Relaxed structures from a DFT study of Hdmap adsorbed on Al-terminated θ-CuAl2(001)

They can include metastable forms and reference structures, such as a clean host or a free molecule. Learned potentials proposed many of the starting structures, and made any amorphous part.

A slab (Al64C5Cu24H13NO), relaxed in rev-vdW-DF2 with the first 48 atoms held:
108
Lattice="12.0884 0 0 0 12.0884 0 0 0 25" pbc="T T F"
Al 3.979 0.957 6
Al 10.023 0.957 6
Al 0.957 2.065 6
Al 7.001 2.065 6
Al 5.088 3.979 6
Al 11.132 3.979 6
Al 2.065 5.088 6
Al 8.11 5.088 6
Al 3.979 7.001 6
Al 10.023 7.001 6
Al 0.957 8.11 6
Al 7.001 8.11 6
Al 5.088 10.023 6
Al 11.132 10.023 6
Al 2.065 11.132 6
Al 8.11 11.132 6
Cu 0 0 7.218
Cu 6.044 0 7.218
Cu 3.022 3.022 7.218
Cu 9.066 3.022 7.218
Cu 0 6.044 7.218
Cu 6.044 6.044 7.218
Cu 3.022 9.066 7.218
Cu 9.066 9.066 7.218
Al 2.065 0.957 8.435
Al 8.11 0.957 8.435
Al 5.088 2.065 8.435
Al 11.132 2.065 8.435
Al 0.957 3.979 8.435
Al 7.001 3.979 8.435
Al 3.979 5.088 8.435
Al 10.023 5.088 8.435
Al 2.065 7.001 8.435
Al 8.11 7.001 8.435
Al 5.088 8.11 8.435
Al 11.132 8.11 8.435
Al 0.957 10.023 8.435
Al 7.001 10.023 8.435
Al 3.979 11.132 8.435
Al 10.023 11.132 8.435
Cu 0 0 9.653
Cu 6.044 0 9.653
Cu 3.022 3.022 9.653
Cu 9.066 3.022 9.653
Cu 0 6.044 9.653
Cu 6.044 6.044 9.653
Cu 3.022 9.066 9.653
Cu 9.066 9.066 9.653
Al 3.958 0.944 10.794
Al 10.032 0.969 10.836
Al 0.915 2.076 10.772
Al 5.089 3.965 10.804
Al 11.114 3.957 10.791
Al 2.057 5.099 10.842
Al 8.121 5.094 10.817
Al 3.961 6.994 10.817
Al 10.012 6.987 10.815
Al 0.943 8.117 10.813
Al 6.989 8.136 10.815
Al 5.104 10.027 10.823
Al 11.138 10.018 10.819
Al 2.064 11.143 10.819
Al 8.135 11.16 10.8
Al 6.998 2.063 10.867
Cu 6.042 0.03 12.13
Cu 12.069 0.016 12.145
Cu 2.957 3.053 12.106
Cu 12.084 6.02 12.129
Cu 6.029 6.079 12.113
Cu 3.028 9.077 12.121
Cu 9.069 9.053 12.114
Cu 9.041 2.986 12.178
Al 0.725 3.771 13.001
Al 2.095 0.941 13.054
Al 4.992 2.112 13.088
Al 6.89 3.985 13.058
Al 3.938 5.132 13.104
Al 9.984 5.105 13.093
Al 2.085 6.988 13.113
Al 8.131 6.972 13.104
Al 11.161 8.121 13.106
Al 5.144 8.191 13.093
Al 0.926 9.982 13.092
Al 7.012 10.045 13.121
Al 3.951 11.172 13.107
Al 9.948 11.164 13.055
Al 8.09 0.904 13.213
Al 10.952 1.891 13.429
H 6.723 1.954 14.891
O 7.531 1.386 15.104
H 8.759 3.041 15.352
H 11.669 11.821 15.629
H 0.824 1.013 15.667
N 10.914 1.714 15.701
H 9.415 0.257 15.928
H 0.21 3.298 15.908
C 8.429 2.174 15.955
H 10.601 3.801 16.019
C 11.935 0.705 16.067
C 9.621 1.275 16.294
C 11.313 3.012 16.297
H 6.79 3.252 16.868
H 12.005 0.613 17.166
C 7.655 2.644 17.171
H 9.75 1.222 17.392
H 11.357 2.922 17.398
H 7.298 1.787 17.762
H 8.302 3.266 17.808

A slab (Al64C5Cu24H13NO), relaxed in rev-vdW-DF2 with the first 48 atoms held:
108
Lattice="12.0884 0 0 0 12.0884 0 0 0 25" pbc="T T F"
Al 3.979 0.957 6
Al 10.023 0.957 6
Al 0.957 2.065 6
Al 7.001 2.065 6
Al 5.088 3.979 6
Al 11.132 3.979 6
Al 2.065 5.088 6
Al 8.11 5.088 6
Al 3.979 7.001 6
Al 10.023 7.001 6
Al 0.957 8.11 6
Al 7.001 8.11 6
Al 5.088 10.023 6
Al 11.132 10.023 6
Al 2.065 11.132 6
Al 8.11 11.132 6
Cu 0 0 7.218
Cu 6.044 0 7.218
Cu 3.022 3.022 7.218
Cu 9.066 3.022 7.218
Cu 0 6.044 7.218
Cu 6.044 6.044 7.218
Cu 3.022 9.066 7.218
Cu 9.066 9.066 7.218
Al 2.065 0.957 8.435
Al 8.11 0.957 8.435
Al 5.088 2.065 8.435
Al 11.132 2.065 8.435
Al 0.957 3.979 8.435
Al 7.001 3.979 8.435
Al 3.979 5.088 8.435
Al 10.023 5.088 8.435
Al 2.065 7.001 8.435
Al 8.11 7.001 8.435
Al 5.088 8.11 8.435
Al 11.132 8.11 8.435
Al 0.957 10.023 8.435
Al 7.001 10.023 8.435
Al 3.979 11.132 8.435
Al 10.023 11.132 8.435
Cu 0 0 9.653
Cu 6.044 0 9.653
Cu 3.022 3.022 9.653
Cu 9.066 3.022 9.653
Cu 0 6.044 9.653
Cu 6.044 6.044 9.653
Cu 3.022 9.066 9.653
Cu 9.066 9.066 9.653
Al 10.01 0.929 10.816
Al 3.968 0.954 10.815
Al 0.946 2.079 10.814
Al 6.974 2.079 10.815
Al 11.137 3.966 10.806
Al 2.057 5.114 10.785
Al 8.106 5.095 10.817
Al 3.945 6.997 10.786
Al 0.963 8.099 10.823
Al 6.987 8.119 10.808
Al 5.091 10.015 10.819
Al 11.156 9.996 10.789
Al 2.079 11.141 10.815
Al 8.127 11.127 10.82
Al 5.071 3.985 10.86
Al 10.012 6.99 10.858
Cu 0.006 0.018 12.114
Cu 9.041 2.982 12.111
Cu 3.013 3.057 12.135
Cu 5.983 6.03 12.133
Cu 12.06 6.066 12.14
Cu 9.072 9.03 12.128
Cu 6.048 12.084 12.118
Cu 3.007 9.046 12.153
Al 3.717 5.326 13.032
Al 0.875 9.991 13.027
Al 2.106 0.941 13.101
Al 8.165 0.87 13.091
Al 5.098 2.079 13.119
Al 11.14 2.09 13.109
Al 6.953 3.932 13.112
Al 0.896 3.958 13.071
Al 9.953 5.039 13.089
Al 8.075 6.933 13.097
Al 5.148 8.17 13.055
Al 7.009 10.016 13.127
Al 10.041 11.104 13.117
Al 3.958 11.163 13.105
Al 11.127 8.145 13.183
Al 1.813 7.194 13.423
O 10.815 7.529 15.049
H 10.03 6.907 15.054
H 3.725 7.139 15.674
N 1.619 7.351 15.723
H 3.143 8.827 15.749
H 0.756 9.267 15.758
H 2.205 5.336 15.875
H 0.445 5.587 15.881
C 2.975 7.807 16.121
C 1.4 5.986 16.247
C 0.654 8.32 16.315
H 10.518 9.947 16.255
C 11.274 7.919 16.374
H 9.366 8.771 16.936
C 10.424 9.064 16.906
H 11.153 7.028 17.012
H 3.077 7.792 17.222
H 1.413 5.984 17.354
H 0.954 8.513 17.365
H 10.737 9.338 17.924

A slab (Al64C5Cu24H13NO), relaxed in rev-vdW-DF2 with the first 48 atoms held:
108
Lattice="12.0884 0 0 0 12.0884 0 0 0 25" pbc="T T F"
Al 3.979 0.957 6
Al 10.023 0.957 6
Al 0.957 2.065 6
Al 7.001 2.065 6
Al 5.088 3.979 6
Al 11.132 3.979 6
Al 2.065 5.088 6
Al 8.11 5.088 6
Al 3.979 7.001 6
Al 10.023 7.001 6
Al 0.957 8.11 6
Al 7.001 8.11 6
Al 5.088 10.023 6
Al 11.132 10.023 6
Al 2.065 11.132 6
Al 8.11 11.132 6
Cu 0 0 7.218
Cu 6.044 0 7.218
Cu 3.022 3.022 7.218
Cu 9.066 3.022 7.218
Cu 0 6.044 7.218
Cu 6.044 6.044 7.218
Cu 3.022 9.066 7.218
Cu 9.066 9.066 7.218
Al 2.065 0.957 8.435
Al 8.11 0.957 8.435
Al 5.088 2.065 8.435
Al 11.132 2.065 8.435
Al 0.957 3.979 8.435
Al 7.001 3.979 8.435
Al 3.979 5.088 8.435
Al 10.023 5.088 8.435
Al 2.065 7.001 8.435
Al 8.11 7.001 8.435
Al 5.088 8.11 8.435
Al 11.132 8.11 8.435
Al 0.957 10.023 8.435
Al 7.001 10.023 8.435
Al 3.979 11.132 8.435
Al 10.023 11.132 8.435
Cu 0 0 9.653
Cu 6.044 0 9.653
Cu 3.022 3.022 9.653
Cu 9.066 3.022 9.653
Cu 0 6.044 9.653
Cu 6.044 6.044 9.653
Cu 3.022 9.066 9.653
Cu 9.066 9.066 9.653
Al 3.976 0.921 10.775
Al 10.013 0.944 10.814
Al 0.945 2.066 10.839
Al 6.989 2.059 10.825
Al 5.099 3.952 10.804
Al 11.135 3.964 10.82
Al 2.07 5.096 10.814
Al 8.106 5.103 10.822
Al 9.999 6.99 10.82
Al 0.96 8.117 10.822
Al 6.98 8.13 10.797
Al 5.081 10.028 10.835
Al 11.155 10.01 10.815
Al 2.09 11.116 10.78
Al 8.116 11.137 10.819
Al 3.972 6.996 10.862
Cu 2.999 2.972 12.12
Cu 9.053 3.027 12.123
Cu 6.014 6.033 12.12
Cu 12.051 6.032 12.116
Cu 9.098 9.066 12.113
Cu 0.024 12.085 12.125
Cu 3.063 9.042 12.157
Cu 6.027 12.059 12.153
Al 2.271 0.727 12.974
Al 6.985 9.936 13.049
Al 8.144 0.927 13.102
Al 5.099 2.073 13.09
Al 11.143 2.084 13.113
Al 0.906 3.941 13.109
Al 6.953 3.944 13.107
Al 3.903 5.06 13.072
Al 9.934 5.147 13.094
Al 2.018 6.945 13.118
Al 8.079 7.019 13.128
Al 11.196 8.156 13.095
Al 0.986 10.011 13.12
Al 10.011 11.166 13.102
Al 5.148 8.096 13.178
Al 4.135 10.936 13.418
H 3.86 7.109 15.064
O 4.71 7.637 15.05
N 4.269 10.865 15.735
H 5.731 0.296 15.755
H 3.425 0.724 15.764
H 6.399 10.745 15.767
H 2.244 11.487 15.918
H 2.959 9.245 16.04
H 5.968 8.783 16.129
C 5.593 11.375 16.164
C 3.246 11.828 16.216
C 4.94 8.414 16.259
C 3.949 9.569 16.404
H 5.531 6.607 17.28
H 5.654 11.415 17.269
H 3.298 11.911 17.318
C 4.87 7.468 17.448
H 3.849 9.781 17.488
H 3.843 7.099 17.598
H 5.187 7.981 18.366
